Relaxed structures from a DFT study of Hf on Ge's site at the 30° Shockley partial in Ge (Fd-3m)

They can include metastable forms and reference structures, such as a clean host or a free molecule. Learned potentials proposed many of the starting structures, and made any amorphous part.

The defect in the perfect supercell (Ge575Hf, charge -1, net moment 1 μB), relaxed in r2SCAN:
576
Lattice="20.8635 -19.6703 0 20.8635 19.6703 0 0 0 16.0607" pbc="T T T"
Ge 20.862 -17.211 0.001
Ge 23.179 -16.391 0.001
Ge 16.225 -13.933 0
Ge 23.181 -13.932 0
Ge 18.543 -13.112 0
Ge 25.498 -13.112 -0.001
Ge 11.588 -10.654 0.001
Ge 18.543 -10.654 0
Ge 25.493 -10.653 0.001
Ge 13.906 -9.834 0.001
Ge 20.861 -9.834 -0.001
Ge 27.808 -9.834 0.001
Ge 13.908 -7.376 0.001
Ge 20.861 -7.376 -0.001
Ge 9.272 -6.557 0.003
Ge 16.226 -6.556 -0.001
Ge 9.272 -4.098 0.002
Ge 16.227 -4.098 0.001
Ge 4.636 -3.277 0.003
Ge 11.59 -3.279 0.002
Ge 18.546 -3.279 0
Ge 4.636 -0.819 0.002
Ge 11.59 -0.821 0.002
Ge 18.546 -0.821 0.004
Ge 39.407 -0.821 0
Ge -0.003 0 0.001
Ge 6.954 0.001 0.002
Ge 13.908 -0.001 0.003
Ge 20.863 0.001 0
Ge 34.767 0.009 0.001
Ge 6.954 2.459 0.001
Ge 13.907 2.457 0.004
Ge 20.861 2.46 0.005
Ge 34.768 2.464 0.001
Ge 9.272 3.28 0.002
Ge 16.228 3.269 0.012
Ge 23.179 3.28 0.001
Ge 37.088 3.279 -0.001
Ge 9.273 5.738 0
Ge 16.228 5.724 0.018
Ge 23.177 5.739 0.006
Ge 30.132 5.739 0.001
Ge 11.589 6.567 0.003
Ge 18.541 6.56 0.012
Ge 25.496 6.557 0.003
Ge 32.451 6.558 0
Ge 18.537 9.021 0.018
Ge 25.496 9.016 0.007
Ge 20.858 9.837 0.013
Ge 27.814 9.835 0.003
Ge 20.874 12.296 0.018
Ge 27.818 12.294 0.006
Ge 23.189 13.115 0.013
Ge 23.182 15.574 0.005
Ge 18.535 16.389 0.003
Ge 13.919 9.863 0.052
Ge 16.204 13.094 0.052
Ge 33.652 -6.585 1.884
Ge 19.701 -16.391 2.008
Ge 19.703 -13.933 2.007
Ge 26.659 -13.932 2.007
Ge 15.065 -13.113 2.007
Ge 22.02 -13.112 2.007
Ge 15.065 -10.655 2.008
Ge 22.019 -10.653 2.007
Ge 28.982 -10.652 2.002
Ge 10.428 -9.834 2.009
Ge 17.383 -9.834 2.007
Ge 24.336 -9.834 2.006
Ge 10.432 -7.376 2.01
Ge 17.384 -7.376 2.007
Ge 24.358 -7.375 1.99
Ge 31.319 -7.371 1.953
Ge 12.749 -6.556 2.009
Ge 19.701 -6.557 2.005
Ge 26.686 -6.561 1.97
Ge 5.795 -4.098 2.011
Ge 12.75 -4.098 2.009
Ge 19.706 -4.099 2.006
Ge 26.674 -4.103 1.988
Ge 33.615 -4.122 1.953
Ge 8.113 -3.278 2.01
Ge 15.068 -3.278 2.009
Ge 22.024 -3.277 2.003
Ge 28.999 -3.294 1.971
Ge 35.929 -3.286 1.995
Ge 1.158 -0.819 2.009
Ge 8.113 -0.819 2.01
Ge 15.068 -0.82 2.01
Ge 22.022 -0.818 2.007
Ge 28.986 -0.833 1.988
Ge 35.929 -0.826 2.002
Ge 3.475 0.001 2.009
Ge 10.431 0.001 2.01
Ge 17.387 -0.002 2.013
Ge 24.341 0.001 2.003
Ge 31.308 -0.024 1.97
Ge 38.245 -0.001 2.006
Ge 31.298 2.442 1.991
Ge 3.476 2.459 2.008
Ge 10.431 2.459 2.009
Ge 17.386 2.456 2.02
Ge 24.339 2.459 2.008
Ge 38.247 2.457 2.007
Ge 5.794 3.28 2.008
Ge 12.748 3.281 2.011
Ge 19.702 3.282 2.014
Ge 26.657 3.277 2.004
Ge 33.609 3.282 2.006
Ge 12.747 5.74 2.01
Ge 19.699 5.742 2.021
Ge 26.655 5.737 2.009
Ge 33.609 5.739 2.008
Ge 8.113 6.56 2.006
Ge 15.067 6.555 2.022
Ge 22.018 6.559 2.016
Ge 28.972 6.559 2.007
Ge 15.062 9.011 2.047
Ge 22.016 9.018 2.021
Ge 28.973 9.017 2.011
Ge 10.438 9.84 1.995
Ge 17.378 9.84 2.032
Ge 24.335 9.836 2.016
Ge 17.388 12.3 2.047
Ge 24.342 12.295 2.021
Ge 19.705 13.115 2.022
Ge 26.66 13.114 2.015
Ge 19.701 15.573 2.01
Ge 22.019 16.392 2.011
Ge 20.861 -17.211 4.015
Ge 23.179 -16.391 4.015
Ge 16.225 -13.933 4.014
Ge 23.181 -13.932 4.014
Ge 18.542 -13.113 4.015
Ge 25.498 -13.112 4.014
Ge 11.588 -10.654 4.016
Ge 18.543 -10.654 4.015
Ge 25.5 -10.653 4.011
Ge 13.906 -9.835 4.015
Ge 20.86 -9.834 4.014
Ge 27.819 -9.834 4.008
Ge 13.908 -7.377 4.016
Ge 20.868 -7.376 4.007
Ge 27.824 -7.375 3.99
Ge 9.274 -6.556 4.018
Ge 16.226 -6.556 4.015
Ge 23.189 -6.557 3.998
Ge 30.145 -6.561 3.967
Ge 9.273 -4.098 4.017
Ge 16.228 -4.098 4.015
Ge 23.188 -4.098 4.006
Ge 30.142 -4.103 3.99
Ge 37.084 -4.097 4.012
Ge 4.634 -3.278 4.018
Ge 11.591 -3.277 4.017
Ge 18.547 -3.28 4.015
Ge 25.509 -3.282 3.998
Ge 32.461 -3.285 3.968
Ge 4.635 -0.819 4.017
Ge 11.591 -0.819 4.017
Ge 18.547 -0.823 4.018
Ge 25.505 -0.823 4.005
Ge 32.454 -0.826 3.99
Ge 39.406 -0.82 4.015
Ge -0.004 0 4.016
Ge 6.953 0.001 4.017
Ge 13.909 0.002 4.018
Ge 20.863 0.003 4.016
Ge 27.824 -0.007 3.998
Ge 34.771 -0.002 4.008
Ge 6.954 2.46 4.016
Ge 13.908 2.461 4.019
Ge 20.861 2.463 4.022
Ge 27.819 2.453 4.007
Ge 34.77 2.457 4.011
Ge 9.272 3.281 4.017
Ge 16.225 3.282 4.027
Ge 23.18 3.28 4.017
Ge 30.138 3.271 3.999
Ge 37.087 3.278 4.014
Ge 9.272 5.74 4.015
Ge 16.221 5.742 4.034
Ge 23.177 5.739 4.023
Ge 30.135 5.732 4.009
Ge 11.59 6.562 4.018
Ge 18.539 6.563 4.031
Ge 25.496 6.557 4.019
Ge 32.451 6.558 4.015
Ge 11.587 9.021 4.012
Ge 18.535 9.022 4.04
Ge 25.493 9.016 4.023
Ge 13.906 9.842 4.045
Ge 20.855 9.838 4.031
Ge 27.812 9.836 4.019
Ge 13.901 12.3 3.951
Ge 20.856 12.297 4.034
Ge 27.82 12.294 4.02
Ge 16.219 13.114 4.045
Ge 23.177 13.114 4.028
Ge 23.179 15.573 4.019
Ge 18.54 16.391 4.018
Ge 19.701 -16.391 6.022
Ge 19.702 -13.932 6.022
Ge 26.658 -13.931 6.022
Ge 15.065 -13.113 6.022
Ge 22.02 -13.112 6.021
Ge 15.066 -10.654 6.023
Ge 22.022 -10.654 6.02
Ge 28.974 -10.652 6.019
Ge 10.429 -9.834 6.024
Ge 17.383 -9.834 6.022
Ge 24.34 -9.834 6.018
Ge 31.291 -9.83 6.018
Ge 10.432 -7.376 6.025
Ge 17.388 -7.376 6.02
Ge 24.339 -7.375 6.009
Ge 31.29 -7.37 5.984
Ge 12.75 -6.557 6.024
Ge 19.707 -6.557 6.017
Ge 26.656 -6.557 5.998
Ge 33.604 -6.551 5.965
Ge 5.796 -4.097 6.025
Ge 12.75 -4.099 6.024
Ge 19.709 -4.099 6.02
Ge 26.662 -4.099 6.008
Ge 33.605 -4.095 5.984
Ge 8.114 -3.277 6.024
Ge 15.068 -3.279 6.023
Ge 22.027 -3.279 6.016
Ge 28.982 -3.282 6.001
Ge 35.925 -3.277 6.018
Ge 1.156 -0.819 6.024
Ge 8.114 -0.819 6.024
Ge 15.068 -0.821 6.024
Ge 22.025 -0.82 6.02
Ge 28.978 -0.823 6.009
Ge 35.927 -0.819 6.019
Ge 3.474 0.001 6.024
Ge 10.431 0.002 6.024
Ge 17.387 -0.002 6.025
Ge 24.345 -0.002 6.016
Ge 31.294 0.003 5.998
Ge 38.246 0 6.022
Ge 3.475 2.46 6.023
Ge 10.431 2.461 6.025
Ge 17.385 2.455 6.03
Ge 24.341 2.457 6.022
Ge 31.293 2.46 6.01
Ge 38.247 2.459 6.022
Ge 5.793 3.28 6.023
Ge 12.748 3.282 6.026
Ge 19.7 3.285 6.031
Ge 26.66 3.275 6.017
Ge 33.611 3.279 6.018
Ge 12.746 5.741 6.028
Ge 19.695 5.746 6.04
Ge 26.657 5.734 6.023
Ge 33.611 5.737 6.021
Ge 8.112 6.559 6.022
Ge 15.06 6.571 6.042
Ge 22.016 6.56 6.032
Ge 28.976 6.554 6.019
Ge 22.01 9.02 6.04
Ge 28.975 9.013 6.023
Ge 24.332 9.836 6.032
Ge 24.343 12.295 6.03
Ge 19.688 13.116 6.042
Ge 26.66 13.114 6.027
Ge 19.699 15.575 6.028
Ge 22.018 16.392 6.027
Ge 15.049 9.036 6.071
Ge 17.372 9.845 6.052
Ge 17.36 12.305 6.071
Ge 20.861 -19.668 8.032
Ge 20.861 -17.21 8.03
Ge 23.179 -16.39 8.03
Ge 16.225 -13.932 8.029
Ge 23.179 -13.932 8.029
Ge 18.543 -13.112 8.03
Ge 25.497 -13.112 8.029
Ge 11.589 -10.655 8.031
Ge 18.544 -10.654 8.029
Ge 25.497 -10.654 8.027
Ge 13.907 -9.835 8.03
Ge 20.862 -9.834 8.028
Ge 27.814 -9.834 8.027
Ge 13.91 -7.376 8.03
Ge 20.863 -7.376 8.025
Ge 27.805 -7.375 8.008
Ge 9.272 -6.557 8.032
Ge 16.229 -6.556 8.029
Ge 23.181 -6.556 8.02
Ge 30.12 -6.556 7.989
Ge 9.272 -4.099 8.032
Ge 16.229 -4.098 8.03
Ge 23.185 -4.098 8.024
Ge 30.133 -4.096 8.014
Ge 37.086 -4.094 8.029
Ge 4.636 -3.277 8.032
Ge 11.59 -3.279 8.031
Ge 18.548 -3.28 8.028
Ge 25.504 -3.28 8.02
Ge 32.447 -3.263 7.99
Ge 4.636 -0.819 8.031
Ge 11.59 -0.821 8.031
Ge 18.547 -0.822 8.031
Ge 25.502 -0.821 8.024
Ge 32.449 -0.808 8.008
Ge 39.406 -0.817 8.032
Ge 6.953 0.001 8.031
Ge 13.909 -0.001 8.031
Ge 20.865 0 8.029
Ge 27.821 -0.003 8.021
Ge 34.77 0.003 8.027
Ge 6.953 2.459 8.031
Ge 13.907 2.456 8.033
Ge 20.863 2.459 8.034
Ge 27.818 2.456 8.025
Ge 34.77 2.461 8.028
Ge 9.27 3.279 8.032
Ge 16.226 3.277 8.035
Ge 23.181 3.278 8.031
Ge 30.135 3.279 8.022
Ge 37.088 3.281 8.029
Ge 9.269 5.739 8.032
Ge 16.22 5.735 8.043
Ge 23.178 5.737 8.036
Ge 30.134 5.737 8.027
Ge 11.587 6.558 8.037
Ge 18.532 6.571 8.049
Ge 25.497 6.556 8.032
Ge 32.452 6.557 8.029
Ge 11.586 9.018 8.028
Ge 25.497 9.015 8.035
Ge 20.846 9.842 8.049
Ge 27.816 9.833 8.032
Ge 20.863 12.301 8.043
Ge 27.819 12.292 8.033
Ge 23.182 13.115 8.036
Ge 23.182 15.575 8.033
Ge 18.542 16.395 8.037
Ge 18.517 9.035 8.073
Ge 13.891 9.865 8.09
Ge 13.832 12.348 8.051
Ge 16.193 13.12 8.09
Ge 19.702 -16.389 10.038
Ge 19.702 -13.931 10.037
Ge 26.656 -13.931 10.037
Ge 15.066 -13.112 10.038
Ge 22.02 -13.112 10.037
Ge 15.066 -10.654 10.038
Ge 22.02 -10.653 10.036
Ge 28.972 -10.651 10.04
Ge 10.429 -9.835 10.039
Ge 17.384 -9.834 10.037
Ge 24.337 -9.834 10.035
Ge 31.29 -9.835 10.036
Ge 10.432 -7.377 10.039
Ge 17.387 -7.376 10.037
Ge 24.338 -7.375 10.028
Ge 31.207 -7.373 10.03
Ge 12.75 -6.557 10.038
Ge 19.705 -6.557 10.035
Ge 26.655 -6.557 10.024
Ge 5.794 -4.1 10.04
Ge 12.75 -4.098 10.039
Ge 19.707 -4.098 10.036
Ge 26.663 -4.099 10.029
Ge 33.58 -4.015 10.03
Ge 8.111 -3.28 10.039
Ge 15.069 -3.279 10.038
Ge 22.025 -3.279 10.033
Ge 28.984 -3.283 10.033
Ge 35.929 -3.274 10.036
Ge 1.162 -0.812 10.039
Ge 8.11 -0.823 10.039
Ge 15.068 -0.821 10.039
Ge 22.024 -0.82 10.036
Ge 28.979 -0.823 10.029
Ge 35.927 -0.816 10.04
Ge 3.479 0.005 10.039
Ge 10.428 -0.005 10.039
Ge 17.387 -0.002 10.039
Ge 24.343 -0.001 10.034
Ge 31.294 0.003 10.025
Ge 38.246 0.004 10.039
Ge 3.477 2.462 10.038
Ge 10.425 2.451 10.04
Ge 17.385 2.456 10.042
Ge 24.34 2.458 10.037
Ge 31.293 2.46 10.029
Ge 38.247 2.462 10.038
Ge 5.794 3.281 10.038
Ge 12.742 3.268 10.04
Ge 19.702 3.28 10.042
Ge 26.659 3.277 10.035
Ge 33.611 3.281 10.036
Ge 12.745 5.721 10.04
Ge 19.699 5.74 10.048
Ge 26.657 5.736 10.039
Ge 33.611 5.738 10.037
Ge 8.109 6.559 10.039
Ge 22.018 6.559 10.044
Ge 28.975 6.556 10.037
Ge 22.017 9.018 10.048
Ge 28.974 9.015 10.04
Ge 24.336 9.835 10.043
Ge 24.341 12.294 10.043
Ge 26.658 13.112 10.04
Ge 19.717 15.581 10.04
Ge 22.029 16.402 10.04
Ge 33.477 -6.46 10.095
Ge 15.059 6.542 10.053
Ge 15.01 9.013 10.137
Ge 17.342 9.866 10.087
Ge 17.37 12.348 10.136
Ge 19.715 13.126 10.052
Ge 14.545 11.841 10.926
Ge 20.869 -19.658 12.047
Ge 20.866 -17.202 12.046
Ge 23.183 -16.386 12.046
Ge 16.226 -13.931 12.046
Ge 23.181 -13.929 12.045
Ge 18.544 -13.111 12.046
Ge 25.497 -13.111 12.046
Ge 11.588 -10.654 12.046
Ge 18.544 -10.653 12.045
Ge 25.497 -10.653 12.043
Ge 13.907 -9.835 12.046
Ge 20.862 -9.834 12.044
Ge 27.811 -9.832 12.049
Ge 13.908 -7.377 12.046
Ge 20.865 -7.375 12.043
Ge 27.797 -7.373 12.04
Ge 9.272 -6.557 12.047
Ge 16.227 -6.556 12.045
Ge 23.183 -6.556 12.04
Ge 9.272 -4.099 12.047
Ge 16.228 -4.098 12.046
Ge 23.184 -4.098 12.041
Ge 30.152 -4.109 12.033
Ge 4.635 -3.28 12.048
Ge 11.59 -3.279 12.046
Ge 18.546 -3.279 12.044
Ge 25.504 -3.28 12.039
Ge 4.633 -0.822 12.047
Ge 11.59 -0.822 12.047
Ge 18.546 -0.821 12.047
Ge 25.502 -0.821 12.04
Ge 32.444 -0.802 12.041
Ge 39.418 -0.803 12.046
Ge 6.95 -0.005 12.047
Ge 13.908 -0.002 12.047
Ge 20.864 0.001 12.045
Ge 27.821 -0.003 12.039
Ge 34.768 0.005 12.049
Ge 6.947 2.452 12.047
Ge 13.907 2.455 12.049
Ge 20.861 2.46 12.049
Ge 27.817 2.456 12.042
Ge 34.771 2.461 12.043
Ge 9.263 3.267 12.047
Ge 23.18 3.279 12.046
Ge 30.136 3.277 12.041
Ge 37.089 3.282 12.046
Ge 9.259 5.721 12.046
Ge 30.134 5.736 12.044
Ge 11.577 6.528 12.045
Ge 25.497 6.557 12.047
Ge 32.451 6.558 12.045
Ge 27.814 9.835 12.048
Ge 27.817 12.293 12.049
Ge 23.182 15.573 12.049
Ge 18.566 16.413 12.045
Ge 30.113 -6.576 12.073
Ge 37.1 -4.012 12.076
Ge 32.466 -3.251 12.074
Ge 16.228 3.269 12.054
Ge 16.224 5.722 12.053
Ge 23.178 5.738 12.05
Ge 18.538 6.557 12.057
Ge 11.511 8.976 12.076
Ge 18.541 9.017 12.057
Ge 25.496 9.015 12.05
Ge 20.859 9.84 12.057
Ge 20.876 12.299 12.053
Ge 23.189 13.114 12.055
Ge 13.806 9.812 12.219
Ge 16.213 13.216 12.216
Hf 34.11 -6.908 13.207
Ge 31.516 -7.349 13.961
Ge 26.652 -6.558 14.05
Ge 33.661 -4.317 13.962
Ge 26.667 -4.099 14.044
Ge 22.024 -3.278 14.049
Ge 28.99 -3.287 14.038
Ge 28.98 -0.827 14.044
Ge 24.342 0 14.049
Ge 31.294 0.007 14.05
Ge 19.704 -16.386 14.054
Ge 19.704 -13.929 14.054
Ge 26.655 -13.937 14.053
Ge 15.065 -13.112 14.053
Ge 22.021 -13.11 14.053
Ge 15.066 -10.654 14.054
Ge 22.021 -10.653 14.052
Ge 28.957 -10.662 14.062
Ge 10.428 -9.835 14.054
Ge 17.384 -9.834 14.053
Ge 24.338 -9.833 14.051
Ge 31.252 -9.807 14.063
Ge 10.43 -7.376 14.055
Ge 17.386 -7.376 14.052
Ge 24.337 -7.375 14.052
Ge 12.748 -6.557 14.054
Ge 19.704 -6.556 14.05
Ge 5.795 -4.098 14.056
Ge 12.749 -4.099 14.054
Ge 19.706 -4.098 14.052
Ge 8.113 -3.279 14.055
Ge 15.068 -3.279 14.054
Ge 35.891 -3.248 14.063
Ge 1.159 -0.818 14.055
Ge 8.112 -0.821 14.055
Ge 15.068 -0.821 14.055
Ge 22.023 -0.819 14.052
Ge 35.932 -0.799 14.063
Ge 3.475 0 14.055
Ge 10.43 -0.002 14.055
Ge 17.387 -0.004 14.057
Ge 38.251 0.008 14.054
Ge 3.474 2.458 14.054
Ge 10.429 2.456 14.055
Ge 17.386 2.453 14.062
Ge 24.339 2.459 14.053
Ge 31.292 2.462 14.052
Ge 38.252 2.464 14.053
Ge 5.791 3.276 14.055
Ge 12.748 3.276 14.056
Ge 19.702 3.279 14.059
Ge 26.658 3.277 14.05
Ge 33.611 3.281 14.052
Ge 12.745 5.733 14.06
Ge 19.699 5.739 14.063
Ge 26.656 5.736 14.055
Ge 33.611 5.738 14.053
Ge 15.072 6.53 14.068
Ge 8.107 6.552 14.054
Ge 22.018 6.559 14.059
Ge 28.974 6.557 14.052
Ge 15.075 8.979 14.142
Ge 22.018 9.018 14.064
Ge 28.974 9.015 14.055
Ge 17.383 9.836 14.066
Ge 24.337 9.836 14.06
Ge 17.42 12.298 14.141
Ge 24.345 12.294 14.063
Ge 19.729 13.117 14.067
Ge 26.661 13.114 14.059
Ge 19.705 15.577 14.06
Ge 22.023 16.393 14.057
Ge 13.87 12.321 15.831
Ge 27.872 -7.376 16.022
Ge 30.219 -6.586 15.954
Ge 30.173 -4.125 16.026
Ge 37.083 -4.108 16.047
Ge 25.505 -3.279 16.05
Ge 32.51 -3.347 15.955
Ge 32.471 -0.87 16.023
Ge 11.598 9.025 16.047
Ge 23.178 -6.556 16.056
Ge 23.185 -4.097 16.056
Ge 25.501 -0.82 16.056
Ge 27.82 -0.004 16.05
Ge 27.817 2.456 16.057
Ge 30.133 3.282 16.057
